Relaxed point defects in RbNbO3 (R3m)

Each is one defect in a periodic cell, named by the atoms that it adds and removes. Nearby atoms may have rearranged, and its site needn't be the most stable one. Unless it was free, the lattice is the bulk crystal's, which may come from another functional.

One Nb vacancy (Nb11O36Rb12, charge -5), loosely relaxed in r2SCAN:
59
Lattice="-5.7784 6.6723 -4.744 2.8892 8.3404 4.744 5.7784 6.6723 -4.744" pbc="T T T"
Rb -0.003 13.361 -9.177
O 1.625 12.39 -7.054
O -2.915 9.951 -6.939
O 2.921 9.96 -6.935
Rb 0.002 10.151 -6.891
O 1.482 17.571 -6.949
Nb -2.89 8.364 -5.846
Nb 2.888 8.38 -5.831
O -2.859 6.647 -4.593
O 2.857 6.632 -4.571
Rb 0.002 6.656 -4.582
O 4.319 9.246 -4.578
O -4.323 9.26 -4.58
Rb -2.762 11.735 -4.636
Rb 2.763 11.756 -4.628
Rb -0.018 16.565 -4.637
O 1.411 19.129 -4.588
O -1.454 9.115 -4.484
O 1.47 9.112 -4.487
O 4.334 14.229 -4.52
O 2.907 16.745 -4.494
O 0.004 11.483 -4.363
O -1.562 14.243 -4.351
O 1.558 14.298 -4.392
Nb -2.96 5.045 -3.491
Nb 2.959 5.025 -3.475
Nb 2.911 15.045 -3.477
Nb 0.02 9.946 -3.417
Nb 5.755 9.967 -3.427
O 4.16 5.706 -2.305
O 5.783 8.552 -2.307
Rb 0.011 13.335 -2.322
Rb 0 3.337 -2.228
O -1.401 5.835 -2.194
O 1.402 5.829 -2.191
Rb -3.015 8.26 -2.17
O 4.312 10.899 -2.221
Rb 5.769 13.353 -2.215
O 0.005 8.297 -2.073
Rb 3.02 8.262 -2.144
O -1.488 10.792 -2.127
O 1.48 10.78 -2.13
O -2.9 13.337 -2.078
O 2.905 13.362 -2.144
O -1.449 15.868 -2.076
O 1.451 15.92 -2.121
O 4.358 15.907 -2.104
Nb 0.001 6.593 -1.098
Nb -2.894 11.664 -1.113
Nb 2.889 11.728 -1.066
O -1.407 12.489 0.142
O 1.492 12.47 0.147
O -0.008 5.108 0.183
O 1.437 7.518 0.249
Rb 0.013 10.008 0.163
O 2.871 9.998 0.246
O 4.291 12.425 0.163
Nb 2.862 8.35 1.281
O 1.421 9.175 2.688

Nb in place of one Rb atom (Nb13O36Rb11, charge +4), loosely relaxed in r2SCAN:
60
Lattice="-5.7784 6.6723 -4.744 2.8892 8.3404 4.744 5.7784 6.6723 -4.744" pbc="T T T"
O -1.433 12.495 -6.953
O 1.434 17.502 -7.004
O -2.93 9.992 -6.878
Rb 0.004 10.014 -6.922
O 2.907 9.969 -6.878
O 1.433 12.497 -6.947
O -0.004 14.951 -6.857
Nb 0.099 13.365 -5.907
Nb 2.695 8.442 -5.805
Nb -2.713 8.452 -5.806
O -2.967 6.567 -4.576
O 2.968 6.562 -4.598
Rb 0.014 6.695 -4.607
O -4.567 8.729 -4.606
O 4.502 8.716 -4.633
Rb 2.918 11.644 -4.596
Rb -2.9 11.665 -4.589
O 1.463 14.165 -4.562
Rb 0.003 16.663 -4.551
O 2.884 16.722 -4.583
O -1.508 9.161 -4.532
O 1.457 9.153 -4.546
O -0.006 11.621 -4.536
O -1.475 14.12 -4.516
O 4.287 14.181 -4.535
O 1.413 19.115 -4.516
Nb -2.862 5.069 -3.485
Nb 3.057 5.083 -3.448
Nb 2.916 14.859 -3.45
Nb 5.806 10.123 -3.322
Nb 0.016 10.188 -3.332
Rb 0.015 3.46 -2.289
Rb 2.906 8.342 -2.275
O 4.315 10.78 -2.254
O -1.463 5.843 -2.214
O 1.417 5.872 -2.202
Rb -2.884 8.366 -2.231
O 1.395 10.826 -2.211
O -1.488 10.937 -2.185
O 2.883 13.323 -2.21
Rb 5.824 13.348 -2.22
Rb -0.026 13.4 -2.217
O 4.353 15.829 -2.19
O 1.39 15.853 -2.173
O -0.021 8.303 -2.142
O -2.903 13.788 -1.668
Nb 0.019 6.682 -1.208
Nb 2.944 11.739 -0.971
Nb -2.801 11.635 -0.856
O 2.886 9.956 0.15
O 1.442 12.495 0.145
O 4.298 12.469 0.105
O -0.011 4.842 0.162
O 1.439 7.444 0.228
Rb 0.022 9.979 0.197
O -1.441 12.444 0.247
Nb 2.887 8.289 1.1
O 1.572 9.264 2.626
O 4.169 9.266 2.646
Nb 2.856 8.982 4.053
